Relaxed structures: amorphous Si54Ba23Al12Mg11 oxide

A learned potential made each cell by melting and quenching, and DFT then relaxed it at 0 K.

A cell of the glass, with its volume free (Al4Ba9Mg4O61Si21), relaxed in r2SCAN+rVV10:
99
Lattice="11.4094 0 0 0 11.4094 0 0 0 11.4094" pbc="T T T"
Mg 11.039 4.068 0.024
O 6.424 7.2 0.078
Si 2.959 9.454 0.151
O 8.695 5.757 0.276
O 9.559 8.285 0.271
O 3.88 3.149 0.4
Al 8.26 9.48 0.543
Si 7.075 5.84 0.617
O 9.098 10.963 0.946
O 8.191 3.206 1.098
Ba 5.898 1.976 1.321
Ba 4.114 6.786 1.691
O 0.117 0.084 1.796
O 2.782 9.639 1.788
O 4.043 0.442 1.904
Ba 1.898 1.991 1.905
O 10.743 3.667 1.944
Si 9.976 0.043 2.225
O 6.836 5.805 2.214
O 7.603 9.207 2.177
Si 9.282 3.073 2.264
Si 3.876 10.51 2.728
O 9.42 1.503 2.767
O 5.143 9.426 2.758
Si 6.59 9.998 3.222
O 6.593 0.138 3.54
O 9.821 10.456 3.513
O 8.665 3.871 3.573
Al 7.186 4.837 3.639
O 2.621 6.451 3.628
Mg 8.917 8.782 3.638
O 5.813 3.768 3.732
Ba 0.979 10.151 4.258
O 3.423 10.666 4.255
Ba 10.873 5.071 4.436
O 1.302 1.44 4.545
O 1.858 4.079 4.499
O 3.774 2.455 4.574
O 7.183 9.246 4.62
O 9.399 7.304 4.716
Si 2.656 5.504 4.885
Si 2.195 2.587 5.134
Si 4.915 3.579 5.059
O 7.268 5.793 5.097
O 4.117 4.991 5.436
Ba 9.305 1.055 5.511
Si 8.367 6.713 5.819
Ba 4.904 0.456 5.994
O 1.688 6.092 6.072
O 10.924 3.205 6.152
Si 6.972 9.226 6.255
O 11.026 10.807 6.328
O 5.653 3.007 6.358
O 5.356 9.121 6.464
O 2.519 2.762 6.726
O 7.67 7.863 6.747
O 0.822 8.533 6.67
O 9.206 5.842 6.903
O 7.528 10.512 7.027
Si 1.714 7.257 7.23
O 3.302 7.714 7.21
Si 0.013 9.766 7.465
Si 10.812 3.125 7.735
Si 4.473 8.643 7.757
O 9.45 2.225 8.001
Si 2.255 2.468 8.29
O 3.889 10.069 8.33
O 1.241 10.405 8.448
O 0.661 2.373 8.497
Ba 5.579 4.619 8.47
O 10.695 4.562 8.512
Si 9.37 5.508 8.492
O 10.26 9.361 8.47
O 2.961 1.013 8.552
O 1.242 6.771 8.625
O 5.419 7.938 8.845
Mg 8.482 10.122 8.774
Si 2.665 10.902 8.994
O 8.106 4.724 9.113
O 3.088 3.534 9.197
O 9.547 6.835 9.42
Si 8.949 1.792 9.533
O 9.26 0.246 9.649
O 7.406 2.238 9.883
Al 5.912 8.486 10.444
O 7.328 9.542 10.444
O 9.715 2.914 10.492
Mg 1.497 6.635 10.466
O 2.636 10.814 10.63
Al 8.022 3.728 10.732
Ba 11.243 10.354 10.792
Si 2.871 3.945 10.86
O 3.054 5.556 10.949
Si 9.801 6.812 11.033
O 1.378 3.448 11.188
O 6.477 4.592 11.187
O 1.847 8.39 11.171
O 11.203 6.086 11.327
O 4.479 9.031 11.27

A cell of the glass, with its volume free (Al6Ba9Mg4O64Si21), relaxed in r2SCAN+rVV10:
104
Lattice="11.4306 0 0 0 11.4306 0 0 0 11.4306" pbc="T T T"
Al 9.613 4.607 0.044
O 10.008 9.716 0.06
Ba 5.994 2.445 0.186
Si 4.237 8.949 0.182
Mg 0.514 1.877 0.377
O 2.701 9.308 0.401
O 4.464 7.354 0.475
Ba 0.713 7.761 0.592
Mg 2.338 4.066 0.673
Ba 7.643 7.07 0.795
O 4.14 4.677 0.987
O 0.668 11.219 0.979
O 5.188 9.933 1.053
Si 10.574 10.687 1.244
Si 4.439 6.137 1.604
O 6.984 0.488 1.713
O 9.477 4.622 1.735
O 9.78 0.518 1.844
O 1.103 3.049 1.933
Si 6.474 10.381 1.94
O 7.574 9.241 1.994
O 5.814 6.28 2.393
O 10.772 9.508 2.502
O 3.112 6.506 2.643
O 9.919 6.988 2.72
Al 8.338 0.984 2.787
Si 9.875 5.351 3.067
O 8.058 2.652 3.249
O 5.816 10.414 3.446
Si 0.977 3.546 3.462
Si 10.188 8.384 3.547
O 11.308 4.794 3.641
O 3.551 0.441 3.881
O 2.438 4.238 3.862
Ba 1.003 11.36 3.912
O 8.685 5.147 4.137
Si 2.98 5.752 4.089
O 8.376 0.043 4.216
Ba 6.404 7.947 4.255
O 8.926 8.848 4.415
Si 8.018 3.655 4.518
Si 4.84 11.16 4.469
O 0.769 2.451 4.616
O 11.352 7.927 4.56
O 4.431 5.702 4.754
O 6.459 3.989 4.927
O 2.172 9.037 5.075
O 1.931 6.415 5.151
Si 8.848 10.339 5.235
O 5.61 0.706 5.529
Si 1.199 7.824 5.511
O 4.547 9.814 5.452
O 10.34 10.62 5.733
O 8.886 3.182 5.784
Si 5.596 5.105 5.752
Ba 3.372 2.189 5.927
Si 3.116 9.807 6.228
O 7.562 10.014 6.231
O 6.419 6.348 6.288
O 2.39 11.196 6.455
Ba 11.293 3.957 6.738
Al 6.461 11.287 6.813
O 4.747 4.31 6.891
O 0.844 7.947 7.09
Mg 8.263 2.559 7.451
O 3.212 8.769 7.497
Ba 0.082 0.037 7.829
O 7.42 0.913 7.78
O 5.305 10.633 7.98
O 1.872 2.214 8.067
Ba 6.294 8.039 8.234
O 9.986 2.495 8.391
Si 1.836 8.421 8.361
O 7.013 3.64 8.48
Al 5.254 4.147 8.529
O 8.586 5.887 8.66
O 0.031 5.65 8.807
O 2.43 4.53 8.949
O 1.339 9.654 9.233
O 9 10.632 9.181
Si 2.649 2.885 9.305
O 4.317 2.902 9.292
O 2.117 7.139 9.312
O 10.313 8.299 9.281
Al 7.74 0.381 9.421
Si 7.47 4.955 9.358
O 5.934 5.578 9.414
Al 10.055 6.586 9.355
Si 4.872 10.858 9.549
Si 1.472 5.653 9.593
O 3.53 0.164 9.97
Si 10.01 2.051 9.962
Si 9.266 9.294 10.034
O 4.749 9.257 10.075
O 6.2 0.135 10.217
O 7.878 8.517 10.23
O 11.127 0.924 10.252
O 8.47 1.664 10.363
O 2.14 2.595 10.824
Mg 1.953 10.775 10.762
O 7.93 4.5 10.851
O 10.533 3.235 10.978
O 10.024 6.244 11.065
O 1.396 5.486 11.19

A cell of the glass, with its volume free (Al4Ba9Mg5O62Si21), relaxed in r2SCAN+rVV10:
101
Lattice="11.5385 0 0 0 11.5385 0 0 0 11.5385" pbc="T T T"
Si 7.694 1.381 0.199
O 3.806 3.251 0.431
Si 6.719 7.039 0.443
Mg 10.119 2.775 0.709
Si 9.667 7.92 0.651
O 10.196 9.437 0.712
O 9.199 1.066 0.761
O 2.799 8.318 0.8
O 9.796 4.659 1.041
O 8.095 7.748 1.034
O 6.68 1.166 1.498
O 0.417 2.913 1.487
O 5.822 6.565 1.669
O 10.643 7.035 1.676
Ba 3.193 5.995 1.777
Mg 9.645 11.03 1.751
Ba 0.998 9.361 2.189
Si 10.237 5.526 2.287
O 2.125 0.772 2.439
Ba 4.331 2.299 2.765
Si 0.884 3.504 2.91
O 8.163 10.865 2.922
Si 7.103 0.511 2.979
O 11.102 11.519 3.008
O 2.401 3.925 3.103
O 11.468 4.857 3.156
Mg 5.843 7.462 3.368
Si 0.927 0.714 3.505
O 9.203 5.896 3.491
O 8.005 1.717 3.723
O 5.736 0.374 3.807
O 1.543 7.489 3.765
O 0.535 2.269 4.05
O 4.132 7.183 4.032
O 6.447 9.097 4.182
O 7.436 4.214 4.355
O 1.534 11.165 4.63
Si 8.239 5.559 4.766
O 7.181 6.813 4.811
Si 2.788 7.538 4.778
O 9.187 8.617 4.794
Si 7.878 2.752 4.938
Si 7.633 8.432 5.024
Ba 9.606 11.137 5.332
Ba 11.127 6.917 5.396
O 2.813 9.072 5.48
O 9.234 2.751 5.805
O 6.603 2.358 5.876
Si 1.546 10.07 5.855
Ba 5.129 10.61 5.866
Mg 11.265 2.882 5.994
O 2.495 6.548 6.03
O 0.82 4.506 6.133
O 9.035 5.45 6.146
O 0.155 9.38 6.19
O 0.041 0.972 6.415
O 7.3 9.037 6.534
Si 2.078 5.193 6.822
O 3.43 4.266 7.029
O 2.397 1.932 7.159
O 2.057 10.901 7.198
Si 1.282 0.799 7.389
Si 6.495 2.076 7.474
Mg 9.023 3.995 7.531
O 7.045 0.561 7.674
O 4.895 2.081 7.738
Si 3.504 2.878 7.857
O 10.773 3.118 8.044
Si 7.478 8.903 8.144
O 7.335 3.147 8.337
O 1.707 5.774 8.311
O 7.942 7.443 8.543
O 6.003 9.342 8.693
O 8.555 9.994 8.658
O 0.685 0.919 8.915
Al 8.058 0.111 9.045
O 9.654 0.802 8.982
O 4.361 7.311 9.018
Si 10.827 1.89 9.094
O 8.858 4.866 9.327
O 3.127 3.069 9.431
Al 2.82 6.625 9.385
Ba 11.169 9.716 9.398
Al 8.51 6.477 9.827
Si 5.051 8.556 9.766
O 1.775 7.952 9.939
Al 7.246 4.06 10.014
O 5.474 4.168 10.002
Ba 11.499 5.005 10.217
O 3.89 9.595 10.243
O 7.273 0.377 10.55
O 11.071 2.514 10.554
Si 3.993 3.993 10.563
O 3.097 5.391 10.629
O 9.854 7.309 10.654
O 7.268 5.889 10.948
O 5.97 8.139 11.04
Si 2.499 9.063 10.952
O 1.462 10.293 11.129
O 7.778 2.919 11.239
Ba 1.889 1.378 11.44

A cell of the glass, with its volume free (Al4Ba9Mg4O61Si21), relaxed in r2SCAN+rVV10:
99
Lattice="11.5089 0 0 0 11.5089 0 0 0 11.5089" pbc="T T T"
Mg 2.322 5.735 0.049
O 9.238 6.63 0.005
O 7.988 4.374 0.114
O 0.803 9.939 0.144
Al 3.501 11.305 0.101
O 3.394 9.566 0.151
O 9.937 10.988 0.314
O 5.23 0.02 0.377
O 8.151 8.962 0.447
Si 5.195 5.479 0.562
O 6.573 6.433 0.734
Si 2.015 8.876 0.679
Si 7.003 3.226 0.83
Si 0.737 3.37 1.235
O 10.649 3.52 1.2
O 3.962 6.216 1.206
Si 11.077 10.209 1.197
O 5.62 4.062 1.262
Ba 5.625 8.816 1.439
O 2.616 0.352 1.452
O 1.652 4.644 1.574
Al 9.172 7.741 1.579
O 10.54 8.835 1.772
O 7.492 2.556 2.161
O 0.048 11.354 2.242
O 2.038 8.847 2.304
O 1.026 2.239 2.403
O 9.715 6.23 2.429
Si 1.438 0.689 2.452
O 7.912 8.123 2.835
Ba 9.725 2.189 3.315
Ba 1.981 6.32 3.494
Mg 2.746 9.875 3.778
Si 9.522 5.615 3.884
O 1.904 0.289 3.956
Ba 5.941 4.057 3.983
O 4.456 8.803 3.988
O 8.387 4.528 4.242
O 10.96 4.926 4.319
Si 8.108 8.044 4.423
O 4.394 6.238 4.871
O 9.208 6.911 4.887
O 8.608 9.436 5.044
O 6.689 7.547 5.066
Si 5.034 7.705 5.068
O 9.291 0.449 5.16
O 0.388 2.629 5.198
Al 1.618 1.415 5.336
O 3.161 2.278 5.405
O 11.242 9.996 5.411
Si 0.149 4.181 5.62
Si 9.697 10.497 5.622
O 4.501 11.441 5.61
O 2.306 9.599 5.725
O 5.77 2.324 5.929
O 1.447 5.04 5.942
Si 4.412 1.487 6.07
Al 3.901 9.992 6.38
O 4.772 8.473 6.52
Si 0.959 10.198 6.499
O 1.254 0.309 6.662
O 10.51 4.149 6.819
Ba 8.213 5.704 7.178
Ba 7.692 0.946 7.291
Ba 3.469 4.447 7.34
O 9.499 10.469 7.27
O 3.936 1.52 7.686
O 5.633 5.692 7.87
O 9.265 7.836 7.89
O 0.735 9.583 7.951
O 4.112 10.411 8.1
Si 8.764 9.308 8.199
O 7.213 9.695 8.167
O 9.82 1.925 8.264
Si 10.44 3.397 8.311
Mg 5.483 8.939 8.334
O 0.548 3.189 8.739
Si 4.127 0.371 8.808
Ba 0.184 0.315 9.297
O 9.672 4.437 9.261
O 5.657 0.613 9.351
Si 5.703 6.242 9.363
Ba 11.383 7.561 9.493
O 7.346 6.229 9.718
O 5.14 7.693 9.693
O 9.427 9.708 9.692
O 2.659 4.529 9.827
O 3.076 0.441 10.023
Si 1.218 3.894 10.066
O 5.135 5.171 10.483
O 0.364 5.153 10.63
O 7.628 11.311 10.768
Si 6.283 0.668 10.862
O 6.65 2.21 11.126
Si 8.717 10.172 11.093
Si 7.799 5.98 11.238
O 1.178 2.728 11.251
Mg 10.076 4.673 11.272
O 1.665 7.513 11.453

A cell of the glass, with its volume free (Al6Ba9Mg4O64Si21), relaxed in r2SCAN+rVV10:
104
Lattice="11.5936 0 0 0 11.5936 0 0 0 11.5936" pbc="T T T"
Mg 10.808 2.653 0.007
Si 2.701 10.014 0.034
O 0.511 1.332 0.361
O 4.171 9.696 0.704
Si 9.718 4.759 1.127
O 8.117 4.922 1.128
O 1.712 10.652 1.149
Mg 6.34 5.706 1.208
Si 4.351 3.185 1.258
O 4.698 4.749 1.305
O 5.515 2.124 1.514
Si 0.758 0.342 1.558
O 10.454 6.096 1.737
O 10.237 3.38 1.761
Mg 9.602 10.401 1.755
Ba 2.243 5.907 2.127
Si 4.539 9.309 2.215
Ba 8.018 2.276 2.296
O 9.727 8.536 2.307
O 6.134 9.513 2.415
O 11.111 11.327 2.384
O 3.202 3.145 2.499
O 4.153 7.805 2.622
O 8.044 11.277 2.555
O 1.633 0.975 2.826
Si 10.264 7.175 2.992
O 6.534 6.514 3.063
O 3.752 10.43 3.125
Si 7.012 10.441 3.435
Si 2.528 2.078 3.5
O 0.114 7.317 3.68
O 7.593 4.248 4.014
O 9.132 6.509 4.002
Al 5.139 7.139 4.024
Si 7.643 5.846 4.127
Ba 0.57 9.736 4.144
O 5.923 11.419 4.239
O 3.761 1.305 4.287
Si 4.302 11.36 4.331
O 3.983 5.891 4.528
O 7.753 9.477 4.495
O 1.714 2.947 4.586
Ba 5.384 3.514 4.982
O 5.042 8.505 5.149
O 6.883 6.348 5.506
O 2.479 8.167 5.603
O 3.586 10.689 5.643
O 1.389 5.368 5.672
Al 2.829 6.411 5.74
O 10.127 9.282 5.759
Si 8.595 9.681 5.866
Si 1.717 3.799 5.965
Si 3.813 9.074 6.018
O 8.354 11.262 6.289
O 3.179 3.772 6.635
O 6.456 1.529 6.932
Ba 11.03 6.967 6.948
O 0.696 3.004 6.974
O 7.763 8.748 7.024
Al 7.44 6.886 7.091
Si 7.691 0.598 7.45
O 3.568 6.319 7.361
O 5.546 3.852 7.607
O 3.924 9.106 7.614
O 8.862 6.111 7.657
Al 4.027 4.692 7.908
O 8.78 1.669 8.031
Si 5.613 2.302 8.2
Ba 2.164 0.24 8.348
O 4.264 1.488 8.437
O 6.272 6.67 8.383
Si 0.502 3.466 8.536
Al 3.414 7.69 8.518
O 0.375 5.037 8.642
O 7.236 11.171 8.627
Al 7.755 9.51 8.672
O 1.692 7.814 8.794
O 9.441 9.304 9.079
O 10.491 0.149 9.236
O 10.81 2.723 9.17
Si 9.69 1.545 9.371
O 6.486 2.35 9.535
O 1.729 2.851 9.455
Ba 7.924 4.446 9.526
O 3.644 4.608 9.568
Si 5.946 7.35 9.841
O 0.348 9.828 9.771
O 4.366 7.573 9.943
O 6.808 8.754 9.896
Si 10.381 10.296 9.964
Si 0.955 8.351 10.123
O 3.056 10.939 10.393
Si 2.667 3.757 10.51
Mg 0.202 5.54 10.491
O 11.37 7.378 10.575
Ba 5.44 0.423 10.811
O 9.113 1.876 10.817
O 6.585 6.449 11.024
O 10.213 4.679 11.155
O 2.03 8.546 11.334
O 1.684 4.681 11.411
O 9.805 10.243 11.447
O 3.544 2.756 11.472
Ba 8.953 7.711 11.451

A cell of the glass, with its volume free (Al4Ba9Mg5O62Si21), relaxed in r2SCAN+rVV10:
101
Lattice="11.6064 0 0 0 11.6064 0 0 0 11.6064" pbc="T T T"
Ba 10.481 4.654 0.077
Si 1.261 1.09 0.214
Si 9.112 8.464 0.166
O 0.104 11.528 0.327
O 7.491 8.394 0.422
O 4.384 0.063 0.523
O 9.651 9.969 0.493
O 4.137 8.777 0.618
O 1.45 7.95 0.651
O 9.807 7.235 0.919
O 5.973 6.439 1.121
Si 5.493 4.877 1.213
O 3.895 4.853 1.348
Si 10.562 10.983 1.393
O 2.101 1.19 1.602
O 9.691 0.715 1.74
Al 2.805 8.524 1.677
Al 3.308 11.497 1.869
O 11.069 2.921 2.346
O 1.297 4.806 2.405
O 2.437 10.076 2.373
O 8.527 2.99 2.541
O 6.315 4.315 2.508
O 6.233 1.677 2.551
Al 2.89 5.554 2.638
O 11.219 10.252 2.624
Si 9.807 1.951 2.789
O 2.799 7.239 2.801
Ba 11.512 7.625 2.853
O 6.395 10.605 2.86
Si 7.015 2.958 3.103
O 4.138 0.371 3.328
Si 11.604 4.218 3.261
O 10.403 5.299 3.266
Si 5.745 0.356 3.371
Ba 8.03 6.32 3.413
O 8.645 8.761 3.56
Mg 1.095 10.434 3.826
O 3.831 4.838 3.933
Al 7.065 9.527 4
Ba 2.644 2.406 4.087
O 9.834 1.488 4.298
O 5.97 8.225 4.477
O 6.958 3.047 4.736
O 0.466 3.692 4.689
O 1.33 0.368 4.918
O 6.176 0.552 4.931
O 1.194 8.805 4.946
Si 9.131 9.011 5.175
Si 3.642 5.397 5.423
O 2.321 6.341 5.404
O 10.437 9.937 5.384
O 7.926 10.127 5.466
Mg 9.456 0.139 5.676
O 9.017 7.528 5.793
Si 6.768 1.787 5.873
O 4.92 6.282 5.947
Si 2.141 7.888 5.867
Si 5.142 7.941 5.851
O 3.625 8.596 5.854
Ba 10.229 3.309 6.35
O 3.277 4.079 6.272
Si 1.01 0.617 6.473
O 8.197 1.465 6.507
Mg 0.187 9.385 6.705
O 11.058 0.942 6.855
O 1.97 1.924 6.878
O 5.556 1.98 6.891
O 5.842 8.555 7.141
O 1.348 7.782 7.28
Ba 4.487 11.019 7.305
O 1.413 10.919 7.36
Si 2.337 3.429 7.464
O 0.999 4.272 7.771
Ba 7.624 6.992 7.986
O 10.398 9.387 8.087
Mg 0.704 6.134 8.236
O 10.454 6.682 8.548
Mg 5.206 2.726 8.607
O 3.353 3.348 8.694
O 6.475 4.207 8.906
Si 10.49 8.178 9.135
Ba 11.239 11.448 9.327
O 4.703 1.047 9.552
O 4.15 10.189 9.93
O 2.876 7.921 10.038
O 0.237 8.545 10.019
O 9.192 8.34 10.13
Si 7.125 4.417 10.349
O 1.07 6.071 10.276
O 5.523 7.842 10.306
Si 3.942 0.118 10.593
O 7.368 6.088 10.581
Si 4.164 8.713 10.636
O 2.287 0.44 10.652
O 8.509 3.727 10.668
Si 1.4 7.603 10.691
Ba 2.581 4.035 10.883
O 0.641 2.432 11.216
Si 6.556 7.235 11.419
O 5.901 4.095 11.466
